Relaxed surfaces of CsSnBi (Imm2)

Miller indices refer to the conventional cell with roughly a = 7.0 Å, b = 7.5 Å, c = 10.2 Å. A slab's termination, or an adsorbate's site, needn't be the most stable one. Unless it was free, the lattice is the bulk crystal's, which may come from another functional.

A (011) slab (6 Bi, 6 Cs and 6 Sn atoms), relaxed in r2SCAN with the first 9 atoms held:
18
Lattice="6.9329 0 0 3.4665 6.3193 0 0 0 33.2244" pbc="T T F"
Cs 3.466 6.307 12.987
Sn 6.933 4.174 14.214
Cs 3.466 1.981 14.446
Sn 6.933 2.423 16.607
Bi 5.413 5.032 16.679
Bi 8.453 5.032 16.679
Cs 3.466 1.898 19.011
Sn 3.466 6.084 20.238
Cs 6.933 3.891 20.47
Sn 3.466 2.238 8.337
Cs 3.466 6.3 8.445
Sn 3.466 0.497 10.703
Bi 1.946 3.114 10.764
Bi 4.987 3.114 10.764
Bi 1.522 0.646 22.713
Bi 5.411 0.646 22.713
Sn 3.466 4.372 22.673
Cs 6.933 3.891 24.702

A (100) slab (8 Bi, 8 Cs and 8 Sn atoms), relaxed in r2SCAN:
24
Lattice="7.4652 0 0 0 10.1982 0 0 0 29.8196" pbc="T T F"
Bi 0 3.948 8.32
Cs 3.733 2.879 9.57
Sn 1.478 6.074 9.795
Sn 5.987 6.074 9.795
Cs 0 10.069 9.798
Bi 0 3.931 11.352
Bi 3.733 9.093 11.561
Sn 2.247 1.036 13.096
Sn 5.218 1.036 13.096
Cs 3.733 5.118 13.224
Cs 0 7.689 13.228
Bi 3.733 9.057 14.586
Bi 0 3.958 15.233
Cs 0 0.019 16.595
Cs 3.733 2.59 16.591
Sn 1.485 6.135 16.723
Sn 5.98 6.135 16.723
Bi 0 3.994 18.259
Bi 3.733 9.03 18.467
Sn 2.255 0.975 20.024
Sn 5.211 0.975 20.024
Cs 3.733 4.97 20.022
Cs 0 7.978 20.25
Bi 3.733 9.047 21.5

A (011) slab (12 Bi, 12 Cs and 12 Sn atoms), relaxed in r2SCAN with the first 18 atoms held:
36
Lattice="7.2076 0 0 0.5389 12.1569 0 0 0 34.4513" pbc="T T F"
Cs 7.204 3.952 14.214
Cs 3.87 10.03 14.214
Sn 3.667 5.965 15.441
Sn 7.54 12.044 15.441
Cs 3.412 1.871 15.673
Cs 7.285 7.95 15.673
Sn 2.131 5.123 17.834
Sn 6.004 11.201 17.834
Bi 7.023 1.632 17.906
Bi 5.15 5.045 17.906
Bi 3.688 7.711 17.906
Bi 1.816 11.124 17.906
Cs 3.338 1.831 20.238
Cs 7.211 7.91 20.238
Sn 7.009 3.845 21.464
Sn 3.674 9.923 21.464
Cs 3.419 5.829 21.697
Cs 7.292 11.908 21.697
Cs 0.537 12.107 8.542
Sn 3.685 1.864 9.264
Sn 7.558 8.177 9.426
Cs 7.221 4.196 9.622
Cs 3.964 9.835 9.794
Bi 3.672 3.769 11.573
Sn 2.111 1.191 11.695
Bi 5.108 1.046 11.801
Bi 1.854 7.151 11.809
Sn 6.044 7.246 11.781
Bi 7.56 9.846 11.941
Bi 1.363 2.937 23.847
Sn 5.531 3 23.893
Bi 7.06 5.565 23.92
Bi 5.131 9.009 23.922
Sn 2.148 9.122 23.887
Bi 3.725 11.719 23.853
Cs 7.306 11.935 26.013

A (101) slab (6 Bi, 6 Cs and 6 Sn atoms), relaxed in r2SCAN with the first 9 atoms held:
18
Lattice="7.2076 0 0 -3.3416 6.3862 0 0 0 32.6188" pbc="T T F"
Cs -3.272 6.344 12.446
Bi 0.339 4.158 12.962
Cs 3.863 2.025 13.923
Sn 0.326 1.536 16.23
Bi -1.533 5.291 16.181
Sn 2.656 5.385 16.23
Cs 3.943 1.976 18.179
Bi -2.995 6.176 18.695
Cs 0.528 4.043 19.657
Cs -3.312 6.368 8.549
Bi 1.824 3.259 10.45
Sn -1.178 3.359 10.461
Sn 0.343 5.873 10.461
Bi 5.696 0.915 21.837
Sn 2.66 1.014 21.833
Sn 4.201 3.559 21.833
Cs 0.52 4.049 23.925
Bi 4.178 1.834 24.27

A (112) slab (8 Bi, 8 Cs and 8 Sn atoms), relaxed in r2SCAN with the first 10 atoms held:
24
Lattice="7.2076 0 0 -0.5316 10.1741 0 0 0 30.197" pbc="T T F"
Cs 0.011 0.001 13.207
Bi 5.406 3.971 13.231
Sn 1.218 4.076 13.219
Cs 3.272 7.634 13.151
Bi 6.868 6.119 14.809
Sn 3.548 0.897 15.388
Cs -0.07 2.358 16.75
Cs 3.345 4.899 16.806
Bi 1.533 8.869 16.83
Sn 4.552 8.975 16.817
Sn 3.549 1.389 8.356
Cs -0.068 2.546 9.545
Sn 4.502 9.404 9.623
Cs 3.375 5.41 9.727
Bi 1.503 9.366 9.674
Bi 3.543 1.197 11.385
Sn -0.319 6.159 11.783
Bi 3.53 0.838 18.421
Sn 6.895 5.85 18.881
Sn 1.164 3.717 20.337
Bi 5.357 3.686 20.315
Cs 6.671 9.96 20.321
Cs 3.268 7.084 20.385
Bi 6.864 5.745 21.904
